Relaxed structures from a DFT study of a Si dangling bond (backed by two Si and one O) near the interface of Al2O3 on Si(001)

They can include metastable forms and reference structures, such as a clean host or a free molecule. Learned potentials proposed many of the starting structures, and made any amorphous part.

A periodic cell (Al54H3O93Si104, charge -1), relaxed in HSE06:
254
Lattice="10.8885 0 0 0 10.8885 0 0.0498 0.3116 31.9149" pbc="T T T"
O 1.404 4.218 0.112
O 3.997 7.095 0.141
Si 8.349 2.586 0.547
Si 5.074 5.925 0.536
Si 5.986 10.425 0.508
Si 0.203 5.285 0.553
Si 10.675 0.47 0.676
Si 2.527 3.173 0.735
Si 3.005 8.252 0.748
Si 7.715 8.764 0.674
Si 6.85 1.339 1.846
Si 1.354 6.952 1.834
Si 9.528 4.166 1.899
Si 6.771 6.973 1.86
Si 9.481 9.711 1.891
Si 1.399 1.546 1.998
Si 4.088 4.337 1.991
Si 4.29 9.677 2.016
Si 5.498 2.836 3.162
Si 8.174 5.593 3.183
Si 0.011 8.319 3.188
Si 2.821 0.15 3.256
Si 10.865 2.86 3.346
Si 2.691 5.653 3.327
Si 8.19 0.142 3.356
Si 5.519 8.27 3.392
Si 4.139 1.537 4.612
Si 6.835 4.211 4.561
Si 9.536 6.96 4.576
Si 1.4 9.668 4.57
Si 9.543 1.5 4.704
Si 1.365 4.245 4.66
Si 4.086 6.955 4.69
Si 6.867 9.643 4.717
Si 0.056 0.123 5.979
Si 5.475 0.157 6.001
Si 2.755 2.872 5.981
Si 8.173 2.889 5.998
Si 5.475 5.557 5.964
Si 10.892 5.614 5.985
Si 2.731 8.332 5.999
Si 8.23 8.284 6.028
Si 1.401 1.493 7.346
Si 4.121 4.221 7.34
Si 6.834 6.916 7.348
Si 6.835 1.514 7.37
Si 9.546 4.242 7.353
Si 1.384 6.96 7.357
Si 4.102 9.679 7.356
Si 9.597 9.664 7.357
Si 2.745 0.135 8.723
Si 8.226 0.141 8.703
Si 0.022 2.857 8.695
Si 5.466 2.876 8.715
Si 2.768 5.586 8.692
Si 8.198 5.585 8.728
Si 0.046 8.32 8.728
Si 5.474 8.299 8.696
Si 1.396 4.222 10.036
Si 6.86 9.657 10.047
Si 4.112 1.501 10.053
Si 9.565 1.499 10.1
Si 6.842 4.218 10.081
Si 4.13 6.931 10.078
Si 9.559 6.974 10.067
Si 1.392 9.666 10.109
Si 5.517 0.162 11.375
Si 2.732 2.84 11.395
Si 0.045 5.605 11.377
Si 2.762 8.283 11.436
Si 0.025 0.13 11.486
Si 8.175 2.85 11.455
Si 5.528 5.599 11.452
Si 8.202 8.312 11.451
Si 4.151 4.164 12.7
Si 9.547 4.284 12.719
Si 4.187 9.668 12.693
Si 1.398 1.508 12.824
Si 6.826 1.468 12.844
Si 1.384 6.918 12.795
Si 6.9 6.948 12.864
Si 9.518 9.67 12.864
Si 2.824 5.509 14.027
Si 10.837 2.927 14.072
Si 5.524 8.386 14.123
Si 2.854 10.98 14.069
Si 5.44 2.846 14.163
Si 8.271 5.558 14.234
Si 10.882 8.264 14.173
Si 8.152 0.141 14.286
Si 4.163 6.933 15.3
Si 1.446 4.168 15.375
Si 1.437 9.665 15.375
Si 9.483 1.663 15.541
Si 6.798 4.207 15.511
Si 4.104 1.449 15.566
Si 9.612 6.925 15.692
Si 6.773 9.662 15.716
Si 0.449 0.597 16.419
Si 2.162 2.257 16.582
Si 2.675 8.125 16.627
Si 5.615 5.806 16.733
Si 0.53 5.78 16.777
Si 7.892 2.737 17.043
Si 8.027 8.128 17.039
Si 5.599 0.395 17.104
O 1.56 7.012 17.145
O 6.926 6.896 17.339
O 6.958 1.355 17.498
H 0.132 0.295 17.839
O 3.572 8.716 17.813
O 2.218 2.327 18.241
O 0.479 5.013 18.221
O 8.537 8.793 18.41
O 8.15 3.381 18.467
O 5.208 0.317 18.725
Al 6.276 6.096 19.05
Al 1.656 0.836 19.338
Al 1.166 3.612 19.276
O 1.463 10.03 19.279
Al 7.023 0.879 19.429
Al 3.765 8.218 19.463
O 8.78 0.627 19.627
O 2.602 4.681 19.569
O 5.433 7.539 19.554
O 0.39 2.051 19.717
O 7.895 5.692 19.707
O 5.592 4.661 19.809
Al 1.183 6.044 19.75
O 2.24 7.475 19.989
Al 8.631 9.667 19.974
Al 7.432 3.876 20.15
O 10.678 7.182 20.071
O 6.555 2.259 20.346
Al 0.846 8.77 20.35
O 6.876 10.159 20.356
O 2.985 0.981 20.504
Al 4.035 4.467 20.544
Al 4.533 10.981 20.453
Al 9.823 1.66 20.629
O 0.4 4.648 20.6
Al 9.042 6.677 20.613
O 4.335 9.293 20.743
O 10.175 9.63 20.818
Al 6.099 8.472 21.032
O 9.029 3.194 21.113
O 8.09 8.159 21.095
O 4.188 3.054 21.589
O 6.123 6.747 21.865
O 5.193 0.724 21.989
O 3.449 5.502 21.98
O 10.584 0.951 22.059
Al 2.945 1.855 22.051
Al 5.861 2.488 22.077
O 6.903 4.071 22.052
Al 10.382 4.514 22.08
O 9.046 5.735 22.134
O 1.384 9.193 22.106
O 1.638 3.061 22.375
Al 10.661 10.042 22.522
Al 4.672 6.494 22.746
O 6.267 9.148 22.788
O 7.37 1.687 22.918
Al 8.329 3.154 22.922
Al 2.186 4.645 22.914
Al 8.221 8.462 22.91
Al 6.687 10.93 22.926
O 0.721 5.612 23.019
Al 7.193 5.64 23.029
O 10.009 8.31 23.188
O 2.204 0.85 23.291
O 3.985 7.978 23.294
O 8.392 10.241 23.281
Al 0.502 1.901 23.405
O 10.101 3.227 23.355
Al 2.432 8.773 23.41
Al 0.038 6.998 23.929
O 5.26 2.728 23.967
O 5.486 5.58 23.991
O 7.715 7.148 23.984
O 7.982 4.39 24.256
Al 5.006 9.171 24.279
O 10.832 10.751 24.266
O 2.972 4.192 24.43
O 5.73 10.828 24.521
O 1.48 7.826 24.571
Al 4.743 4.219 24.683
O 3.17 9.731 24.772
Al 9.2 10.467 24.853
Al 2.066 0.427 25.041
Al 5.043 1.415 25.08
O 1.03 2.088 25.218
O 10.288 6.157 25.345
Al 8.88 5.091 25.554
Al 7.422 7.688 25.646
O 3.406 1.558 25.652
O 5.735 8.298 25.663
O 8.584 9.046 25.724
Al 2.334 3.136 25.801
O 8.579 0.596 26.198
Al 2.034 8.472 26.169
O 4.514 4.347 26.469
O 7.752 6.115 26.452
O 1.431 10.242 26.465
O 5.86 1.999 26.558
O 1.859 4.875 26.637
O 9.867 4.24 26.793
O 3.489 7.443 26.757
Al 0.283 5.768 26.906
Al 3.429 5.712 27.041
Al 7.355 1.368 27.157
O 0.821 7.538 27.173
Al 5.21 8.122 27.424
Al 8.243 9.766 27.367
O 2.781 2.865 27.688
Al 4.745 2.877 27.672
O 7.264 8.305 27.701
Al 0.416 10.87 27.764
Al 9.67 2.996 27.972
O 9.945 9.74 27.982
O 7.963 2.653 28.154
Al 7.635 6.606 28.17
O 7.061 10.902 28.221
O 10.631 1.545 28.319
O 5.676 6.551 28.266
O 4.703 9.426 28.401
Al 10.665 8.147 28.474
O 9.448 6.914 28.552
Al 1.913 4.216 28.713
O 0.503 5.248 28.676
O 4.45 1.366 28.798
O 3.341 5.277 28.816
Al 2.722 1.565 28.936
O 5.625 3.786 28.952
O 1.806 10.972 28.958
Al 5.468 10.762 29.126
O 7.973 5.238 29.293
Al 5.014 5.404 29.405
Al 7.311 3.644 29.518
Al 9.823 5.425 29.615
O 9.891 3.52 29.669
O 1.658 2.749 29.828
O 0.578 8.613 29.879
Al 10.883 2.11 30.142
Al 1.403 9.97 30.388
O 5.708 10.906 30.855
O 0.4 0.478 31.036
O 5.493 5.576 31.037
O 7.529 3.178 31.153
O 10.285 6.001 31.184
H 8.186 8.691 31.211
H 3.357 2.839 31.562
O 2.575 9.627 31.557
O 9.772 2.01 31.898

A periodic cell (Al108H7O186Si208, charge +1), relaxed in HSE06:
509
Lattice="10.8885 10.8885 0 -10.8885 10.8885 0 0.0498 0.3116 31.9149" pbc="T T T"
O 1.391 4.19 0.103
O -6.902 7.066 0.143
O 3.986 7.066 0.126
O 1.401 15.088 0.091
Si -2.538 2.572 0.55
Si -5.818 5.903 0.545
Si 5.068 5.899 0.524
Si -4.923 10.41 0.506
Si 5.981 10.406 0.497
Si -2.552 13.454 0.533
Si 0.195 16.151 0.542
Si 0.198 5.269 0.552
Si -0.219 0.449 0.687
Si 2.513 3.15 0.748
Si 2.994 8.226 0.725
Si -3.197 8.748 0.676
Si 7.705 8.746 0.67
Si -0.224 11.336 0.675
Si 2.516 14.044 0.743
Si -7.893 8.219 0.756
Si 1.343 6.937 1.828
Si 6.758 6.954 1.849
Si -4.047 12.208 1.84
Si 6.846 12.21 1.839
Si 1.338 17.815 1.836
Si -1.371 4.155 1.902
Si -4.133 6.958 1.872
Si -1.427 9.694 1.891
Si 9.466 9.694 1.895
Si -1.373 15.034 1.888
Si 1.384 1.524 2.014
Si 4.075 4.321 1.988
Si -6.614 9.647 2.024
Si 4.273 9.653 1.998
Si 1.381 12.416 2
Si 4.074 15.208 1.998
Si -2.733 5.574 3.199
Si -0.006 8.299 3.192
Si -5.405 13.703 3.164
Si 5.486 13.702 3.17
Si -2.731 16.46 3.18
Si -0.005 19.185 3.196
Si 2.676 5.636 3.326
Si -8.084 11.01 3.269
Si 2.806 11.013 3.255
Si -0.043 13.729 3.349
Si 2.673 16.52 3.339
Si -0.042 2.841 3.356
Si -5.389 8.245 3.411
Si 5.499 8.247 3.383
Si -2.716 11.011 3.363
Si 8.173 11.012 3.362
Si -4.074 4.19 4.579
Si -1.369 6.941 4.585
Si -9.509 9.643 4.585
Si 1.383 9.648 4.574
Si -6.766 12.404 4.617
Si 4.121 12.4 4.616
Si -4.071 15.08 4.561
Si -1.373 17.825 4.578
Si -1.365 1.48 4.715
Si 1.348 4.227 4.663
Si -6.824 6.93 4.715
Si 4.069 6.937 4.69
Si -4.039 9.624 4.729
Si 6.845 9.62 4.714
Si -1.364 12.369 4.712
Si 1.343 15.11 4.669
Si 0.032 0.099 5.997
Si -2.736 2.864 6.018
Si 2.735 2.851 5.988
Si -5.437 5.527 5.999
Si 5.455 5.536 5.968
Si -0.013 5.593 5.995
Si -8.185 8.309 6.025
Si -2.678 8.262 6.045
Si 2.713 8.31 6.006
Si 8.204 8.26 6.032
Si -5.435 11.027 6.014
Si 0.037 10.989 5.992
Si 5.454 11.019 6.008
Si 2.733 13.733 5.993
Si -2.738 13.76 6.008
Si -0.021 16.481 5.996
Si 4.098 4.202 7.345
Si 1.38 1.475 7.356
Si -1.358 4.22 7.366
Si -4.072 6.897 7.374
Si 1.366 6.939 7.364
Si 6.809 6.895 7.356
Si -1.312 9.642 7.372
Si 9.564 9.636 7.37
Si -6.812 9.665 7.372
Si 4.081 9.655 7.365
Si -4.077 12.388 7.38
Si 1.381 12.358 7.363
Si 6.81 12.372 7.384
Si -1.368 15.112 7.365
Si 4.088 15.072 7.373
Si 1.348 17.824 7.379
Si 0.004 2.835 8.718
Si 2.745 5.563 8.708
Si -5.443 8.288 8.719
Si 0.029 8.294 8.743
Si 5.447 8.273 8.714
Si -8.17 11.009 8.745
Si -2.687 11.013 8.716
Si 2.726 10.992 8.741
Si 8.192 10.996 8.728
Si -0.004 13.726 8.712
Si 5.437 13.716 8.746
Si -5.449 13.75 8.727
Si 2.725 16.445 8.723
Si -2.721 16.454 8.743
Si -2.703 5.556 8.751
Si 0.002 19.182 8.755
Si -1.352 1.473 10.11
Si -4.074 4.187 10.09
Si 1.381 4.202 10.063
Si -6.797 6.914 10.089
Si -1.334 6.944 10.088
Si 4.104 6.906 10.098
Si 1.375 9.636 10.125
Si 6.826 9.62 10.081
Si -9.536 9.65 10.119
Si -4.055 9.653 10.068
Si 4.094 12.326 10.098
Si -6.801 12.382 10.071
Si -1.349 12.371 10.114
Si -4.08 15.093 10.097
Si 1.349 15.084 10.08
Si -1.379 17.837 10.102
Si 2.721 2.829 11.434
Si -5.387 5.581 11.45
Si 0.038 5.577 11.421
Si -2.706 8.29 11.448
Si -5.399 11.057 11.406
Si 2.713 13.691 11.412
Si -0.022 16.469 11.429
Si 2.715 19.155 11.448
Si 2.734 8.247 11.467
Si 8.149 8.276 11.507
Si 0.007 10.996 11.49
Si 5.48 10.968 11.456
Si 10.876 10.997 11.508
Si -2.75 13.723 11.469
Si 8.137 13.698 11.469
Si -5.392 16.467 11.485
Si -1.388 4.255 12.721
Si -6.745 9.664 12.687
Si 4.13 15.034 12.696
Si 1.368 1.493 12.834
Si -1.391 9.647 12.848
Si 4.153 9.561 12.796
Si 1.389 12.353 12.837
Si -6.748 15.042 12.759
Si -1.425 15.146 12.778
Si 1.329 17.799 12.817
Si -4.02 6.939 12.855
Si 1.387 6.889 12.854
Si 9.473 9.649 12.886
Si 6.797 12.314 12.878
Si -4.088 12.374 12.886
Si -4.055 17.804 12.941
Si 2.8 16.385 14.005
Si -0.101 2.901 14.072
Si 2.829 5.47 14.126
Si -5.39 8.401 14.104
Si 2.83 10.927 14.119
Si -8.068 10.965 14.079
Si -0.058 13.795 14.057
Si -2.653 5.545 14.228
Si -0.049 8.243 14.178
Si 5.414 13.723 14.172
Si -0.07 19.141 14.213
Si 5.438 8.249 14.313
Si -2.748 11.003 14.269
Si 8.099 10.964 14.337
Si -5.458 13.76 14.262
Si -2.709 16.421 14.337
Si -6.762 6.946 15.256
Si 1.42 15.059 15.349
Si 1.377 4.159 15.379
Si 1.4 9.597 15.407
Si 1.398 20.543 15.385
Si -1.427 1.608 15.537
Si -1.369 12.481 15.494
Si 6.793 15.062 15.524
Si 4.118 6.758 15.624
Si -6.821 12.339 15.573
Si 4.085 12.335 15.571
Si -1.346 6.929 15.684
Si -4.135 9.669 15.699
Si -1.354 17.787 15.738
Si 6.701 9.603 15.809
Si -4.117 15.06 15.754
Si 0.433 0.582 16.443
Si 0.47 11.454 16.432
Si 2.119 2.269 16.569
Si -5.225 5.884 16.642
Si 2.142 13.165 16.562
Si 2.663 19.017 16.605
Si 2.564 8.061 16.735
Si 0.512 16.685 16.743
Si 0.411 5.757 16.774
Si -2.959 8.1 17.038
Si -2.824 13.562 17.039
Si 7.929 13.605 17.021
Si -5.259 11.329 17.059
Si 5.573 11.318 17.134
O 1.554 17.904 17.141
Si -2.953 18.935 17.136
Si -5.241 16.598 17.249
O -4.076 6.902 17.276
O 1.442 6.963 17.366
O 6.97 12.243 17.512
O -3.863 12.256 17.495
O -4.07 17.736 17.712
O -7.292 8.717 17.77
O 3.508 8.751 17.833
H 4.886 16.224 17.769
H 0.123 0.316 17.876
H 0.142 11.21 17.867
O 2.17 2.385 18.224
O 0.247 4.956 18.186
O 2.171 13.272 18.219
O 0.468 15.929 18.185
O -2.651 3.361 18.439
O -2.444 8.766 18.416
O 8.563 8.776 18.411
O -2.371 14.18 18.44
O -5.642 11.286 18.696
O 5.169 11.326 18.76
O -5.606 16.139 18.93
Al 1.075 3.667 19.226
O 2.514 4.811 19.311
O -9.342 10.072 19.292
O 1.547 10.073 19.341
Al -9.259 11.786 19.302
Al 1.642 11.788 19.281
Al 1.025 14.544 19.263
Al -7.142 8.292 19.43
Al -3.836 11.818 19.37
Al 7.081 11.82 19.408
Al 3.623 8.47 19.523
Al 1.15 6.151 19.565
O -5.44 7.654 19.597
O -2.085 11.495 19.597
O 8.827 11.526 19.625
O 0.377 2.095 19.729
O 5.343 7.808 19.725
O 0.361 12.947 19.703
O 2.464 15.557 19.671
Al 1.181 16.97 19.724
O -2.997 5.655 19.807
O 5.38 15.615 19.832
O -2.869 16.463 19.818
Al -4.426 17.329 19.796
Al -2.264 9.665 19.944
Al -4.658 6.174 20.031
O -0.24 7.262 19.978
O 2.21 7.554 20.04
Al 8.7 9.632 19.956
O 2.287 18.377 19.981
Al -3.257 3.806 20.107
Al -2.962 14.65 20.111
O -0.142 18.157 20.058
Al 3.955 4.647 20.238
O -4.209 13.32 20.163
O 6.963 10.201 20.28
Al -6.44 11.114 20.329
O 6.575 13.217 20.304
Al 0.836 8.818 20.371
O -3.995 10.262 20.376
Al 4.451 11.314 20.449
O -7.927 12.015 20.436
Al 0.902 19.705 20.353
O 2.88 12.077 20.525
O 0.157 15.659 20.511
O 0.445 4.773 20.568
Al -1.813 6.721 20.598
Al -0.997 12.411 20.649
Al 3.895 15.333 20.62
Al -1.027 1.633 20.657
O -6.593 9.438 20.666
O 4.199 9.625 20.736
Al -1.627 17.443 20.72
O -0.729 9.652 20.819
O -0.662 20.584 20.824
Al -4.866 8.753 20.959
Al 5.892 8.97 20.958
O -2.703 18.944 21.03
O -1.805 3.189 21.075
O -2.833 8.176 21.069
O -1.69 13.956 21.197
O -6.558 14.125 21.233
O 6.182 6.434 21.597
O 4.148 13.947 21.693
O 3.488 5.59 21.77
O -4.756 6.644 21.78
O -5.737 11.775 21.838
O 5.344 11.663 21.941
Al -4.959 13.489 21.902
Al -7.766 12.879 21.98
O -3.843 14.943 21.955
O 6.973 14.986 22.022
O 3.455 16.437 22.024
O -0.266 0.999 22.125
Al -0.409 4.676 22.073
O -1.791 5.814 22.138
O 1.373 9.226 22.135
O -0.237 11.795 22.082
Al 2.709 12.932 22.062
Al 5.911 13.43 22.095
O 1.43 20.104 22.095
O 1.79 3.195 22.239
O 1.49 14.203 22.244
Al -0.298 15.241 22.167
O -1.733 16.504 22.241
Al -0.244 10.028 22.547
Al -0.165 20.951 22.534
Al 4.753 6.486 22.595
O -4.716 9.189 22.711
O 6.271 9.181 22.69
Al 2.261 4.784 22.807
Al -6.186 6.504 22.773
Al -4.259 10.976 22.841
O -3.538 12.59 22.814
Al -2.606 19.322 22.816
Al -2.443 3.186 22.881
Al -2.68 8.471 22.883
Al 6.796 10.986 22.932
O 7.492 12.612 22.886
O 0.806 5.755 22.978
Al -2.51 14.005 22.954
Al 2.228 15.614 22.997
Al -3.596 16.451 22.995
Al -3.641 5.604 23.071
O 0.763 16.526 23.058
O -0.843 19.155 23.134
O 4.059 7.967 23.171
O -0.89 8.351 23.21
O -2.575 10.245 23.227
O -8.612 11.893 23.211
Al 0.663 2.075 23.277
O -0.66 3.36 23.263
O -6.893 7.975 23.284
O 8.448 10.208 23.252
Al -8.46 8.756 23.417
Al 2.507 8.785 23.366
O 2.113 11.923 23.354
O -0.781 14.004 23.511
Al 0.342 12.576 23.668
O -5.722 13.657 23.803
O -3.244 7.18 23.937
O -5.357 16.467 23.858
O -3.227 18.043 23.867
Al 0.084 7.068 23.957
O 5.399 13.646 23.976
O 5.525 16.458 23.985
Al 0.038 17.879 23.958
O -2.822 4.395 24.232
Al 5.054 9.212 24.218
O 2.991 4.299 24.334
Al -5.932 9.232 24.267
O -0.206 10.848 24.282
O -2.929 15.221 24.269
O 0.05 21.498 24.29
O -5.199 10.894 24.419
O 3.019 14.984 24.412
O 3.318 9.867 24.549
O 5.855 10.848 24.498
O 1.539 7.91 24.575
Al -6.142 15.154 24.611
O 1.491 18.713 24.591
O -7.714 9.809 24.666
Al 4.783 15.093 24.702
Al 9.278 10.404 24.846
Al -1.829 10.497 24.823
Al -8.862 11.344 24.957
Al -5.89 12.369 24.988
O 1.029 2.157 25.108
Al 2.276 11.353 25.083
Al 5.182 12.327 25.082
O -0.577 6.178 25.327
O -0.614 17.019 25.348
O 1.086 12.893 25.4
Al -1.973 5.101 25.561
Al -3.512 7.698 25.634
Al 7.425 7.66 25.572
O -5.188 8.344 25.637
O 5.743 8.296 25.592
O -7.509 12.51 25.602
Al -2.001 15.925 25.559
Al 2.331 3.205 25.738
O 8.613 8.987 25.679
O -2.366 9.06 25.675
O 3.544 12.49 25.667
Al 2.368 14.04 25.869
Al 2.015 8.412 26.235
O 8.615 11.429 26.172
O -2.389 11.512 26.155
Al 1.999 19.344 26.212
O -3.144 6.114 26.407
O 1.548 10.208 26.405
O -6.392 15.242 26.395
O -3.15 16.98 26.389
O 1.867 4.91 26.537
O -9.415 10.244 26.465
O -5.05 12.926 26.467
O 4.514 15.229 26.471
O 5.948 12.904 26.57
O 1.876 15.781 26.567
O 3.497 7.446 26.724
O -0.997 4.24 26.783
O -1.017 15.089 26.79
O 3.481 18.331 26.756
Al 0.299 5.74 26.904
Al 0.289 16.621 26.911
Al 3.425 5.709 27.016
Al -3.594 12.268 27.138
Al 3.421 16.596 27.065
O 0.808 7.515 27.181
Al 7.427 12.23 27.167
O 0.812 18.397 27.182
Al 8.258 9.729 27.327
Al -2.669 9.774 27.339
Al -5.699 8.119 27.418
Al 5.247 8.118 27.383
O 7.26 8.275 27.641
Al -6.171 13.766 27.62
O -3.628 8.289 27.657
Al 0.458 10.87 27.689
Al 4.775 13.74 27.673
O -8.128 13.78 27.677
O 2.793 13.765 27.721
Al -10.45 10.841 27.776
O -0.927 9.739 27.864
O -0.933 20.598 27.947
Al -1.173 2.995 27.981
Al -1.228 13.84 27.967
Al -3.257 6.585 28.144
O -2.945 13.525 28.139
Al -3.255 17.461 28.122
O -5.217 6.536 28.241
O 5.673 6.532 28.216
O -3.858 10.895 28.189
O 7.094 10.868 28.203
O 8.013 13.523 28.159
O -0.229 1.53 28.311
O 4.723 9.427 28.34
O -0.262 12.395 28.306
O -6.195 9.412 28.405
O -1.442 6.891 28.515
Al -0.261 8.154 28.451
O -1.439 17.758 28.511
Al -0.237 19.009 28.48
O 0.527 5.221 28.657
O -6.44 12.246 28.733
O 0.521 16.097 28.667
Al 1.933 4.195 28.785
O 3.339 5.283 28.787
O 4.466 12.233 28.77
Al 1.927 15.078 28.817
O 3.343 16.157 28.833
O 1.814 10.95 28.919
Al -8.168 12.442 28.91
Al 2.737 12.431 28.947
O -5.284 14.67 28.904
O 5.641 14.664 28.944
O -9.068 10.952 28.967
Al 5.492 10.739 29.109
Al -5.439 10.754 29.127
O -2.903 5.219 29.262
O -2.925 16.099 29.253
Al 5.014 5.403 29.382
Al 5.028 16.282 29.411
Al -3.606 14.515 29.502
Al 7.328 14.514 29.513
Al -1.055 5.414 29.61
Al -1.073 16.274 29.601
O -0.963 3.514 29.672
O -0.995 14.378 29.652
O 1.676 2.72 29.844
O 0.525 8.632 29.851
O 1.658 13.589 29.853
O 0.567 19.501 29.869
Al -0.022 12.961 30.147
Al 0.002 2.092 30.169
Al -9.483 9.954 30.401
Al 1.39 9.96 30.368
O -5.205 10.91 30.849
O 5.71 10.882 30.835
O -10.485 11.347 31.044
O 0.401 11.343 31.032
O -5.401 16.447 31.014
O 5.506 16.455 31.038
O -3.368 14.048 31.132
O 7.544 14.053 31.144
O -0.593 5.994 31.17
H -2.726 8.665 31.214
H 8.183 8.675 31.207
O -0.605 16.861 31.161
O 2.577 9.582 31.508
O -8.313 9.594 31.56
H -7.542 13.697 31.581
H 3.357 13.709 31.576
O -1.11 1.997 31.895
O -1.127 12.872 31.878
